Relaxed structures: P42/mnm MoO2(101) on P42/mnm SnO2(101)

1 cell of MoO2(101) on 1 of SnO2(101), with [010] along [010]; the film is strained by +2.2% and −3.3% in the plane and +0.8% along its normal. The learned potential PET-MAD placed the film on the substrate, for up to three pairs of terminations. DFT then relaxed up to 6 Å on each side of the interface, with the rest of the substrate held and the rest of the film rigid, and the same atoms of each slab alone.

The interface (10 Mo, 48 O and 14 Sn atoms), relaxed in r2SCAN+rVV10:
72
Lattice="4.7519 0 0 0 5.7317 0 0 0 43.2" pbc="T T F"
O 0.876 0.989 6.827
O 1.494 3.851 6.826
Sn 2.195 2.227 7.699
Sn 0.182 5.092 7.7
O 3.286 0.513 8.398
O 3.84 3.379 8.4
O 1.455 2.027 9.581
O 0.92 4.892 9.582
Sn 2.407 0.357 10.306
Sn 4.72 3.222 10.307
O 3.825 1.568 11.127
O 3.3 4.433 11.126
O 1.452 0.232 12.155
O 0.923 3.098 12.155
Sn 0 1.436 12.967
Sn 2.376 4.302 12.967
O 3.3 2.64 13.779
O 3.828 5.506 13.779
O 0.923 1.306 14.812
O 1.452 4.172 14.812
Sn 2.376 2.51 15.624
Sn 0 5.376 15.624
O 3.3 0.848 16.436
O 3.828 3.714 16.436
O 1.452 2.38 17.469
O 0.923 5.246 17.469
Sn 2.376 0.718 18.281
Sn 0 3.584 18.281
O 3.828 1.922 19.093
O 3.3 4.788 19.093
O 1.457 0.587 20.127
O 0.92 3.453 20.127
Sn 0.001 1.789 20.929
Sn 2.376 4.654 20.929
O 3.83 0.127 21.739
O 3.299 2.993 21.74
O 0.915 1.663 22.78
O 1.462 4.528 22.78
Sn 2.382 2.861 23.577
Sn 4.747 5.727 23.577
O 3.276 1.18 24.394
O 3.854 4.046 24.394
O 1.374 2.718 25.413
O 1.003 5.583 25.412
Mo 2.341 1.104 26.21
Mo 0.036 3.969 26.21
O 3.656 2.416 26.808
O 3.473 5.282 26.808
O 1.279 1.505 27.831
O 1.099 4.371 27.832
Mo 4.727 2.837 28.397
Mo 2.403 5.703 28.397
O 3.403 4.048 29.249
O 3.725 1.183 29.251
O 1.026 2.822 30.316
O 1.347 5.689 30.319
Mo 0 1.284 30.921
Mo 2.376 4.155 30.917
O 3.378 2.519 31.699
O 3.746 5.381 31.695
O 1.016 1.222 32.669
O 1.356 4.088 32.667
Mo 2.312 2.456 33.474
Mo 0.063 5.318 33.474
O 3.491 0.933 34.063
O 3.634 3.798 34.067
O 1.127 5.668 35.148
O 1.243 2.8 35.152
Mo 2.54 1.322 35.662
Mo 4.59 4.186 35.664
O 3.616 2.624 36.429
O 3.508 5.491 36.428

The slab of P42/mnm SnO2(101) alone (28 O and 14 Sn atoms), relaxed in r2SCAN+rVV10:
42
Lattice="4.7519 0 0 0 5.7317 0 0 0 30.72" pbc="T T F"
O 0.876 0.989 6.56
O 1.494 3.851 6.559
Sn 2.195 2.227 7.433
Sn 0.182 5.092 7.433
O 3.286 0.513 8.131
O 3.84 3.379 8.133
O 1.455 2.027 9.314
O 0.92 4.892 9.315
Sn 2.407 0.357 10.04
Sn 4.72 3.222 10.04
O 3.825 1.568 10.861
O 3.3 4.433 10.859
O 1.452 0.232 11.888
O 0.923 3.098 11.888
Sn 0 1.436 12.7
Sn 2.376 4.302 12.7
O 3.3 2.64 13.512
O 3.828 5.506 13.512
O 0.923 1.306 14.545
O 1.452 4.172 14.545
Sn 2.376 2.51 15.357
Sn 0 5.376 15.357
O 3.3 0.848 16.169
O 3.828 3.714 16.169
O 1.452 2.38 17.202
O 0.923 5.246 17.202
Sn 2.376 0.718 18.014
Sn 0 3.584 18.014
O 3.828 1.922 18.826
O 3.3 4.788 18.826
O 1.453 0.591 19.857
O 0.923 3.457 19.857
Sn 0.032 1.797 20.671
Sn 2.344 4.662 20.671
O 3.829 0.126 21.403
O 3.299 2.992 21.403
O 0.91 1.644 22.58
O 1.466 4.51 22.58
Sn 2.557 2.799 23.277
Sn 4.571 5.664 23.277
O 3.26 1.176 24.146
O 3.868 4.042 24.146

The strained slab of P42/mnm MoO2(101) alone (10 Mo and 20 O atoms), relaxed in r2SCAN+rVV10:
30
Lattice="4.7519 0 0 0 5.7317 0 0 0 24" pbc="T T F"
O 1.151 0.058 6.633
O 1.227 2.924 6.632
Mo 2.267 1.486 7.202
Mo 0.111 4.351 7.202
O 3.72 2.525 7.89
O 3.409 5.391 7.888
O 1.357 1.334 8.907
O 1.019 4.199 8.907
Mo 4.75 2.573 9.71
Mo 2.378 5.44 9.707
O 3.67 1.015 10.292
O 3.458 3.881 10.291
O 1.282 0.12 11.307
O 1.093 2.986 11.31
Mo 0 1.441 11.918
Mo 2.377 4.312 11.914
O 3.378 2.676 12.696
O 3.746 5.538 12.691
O 1.016 1.379 13.666
O 1.356 4.245 13.664
Mo 2.313 2.613 14.47
Mo 0.063 5.475 14.471
O 3.492 1.09 15.06
O 3.634 3.955 15.064
O 1.128 0.093 16.144
O 1.243 2.957 16.148
Mo 2.54 1.479 16.659
Mo 4.591 4.343 16.661
O 3.617 2.781 17.426
O 3.508 5.648 17.425
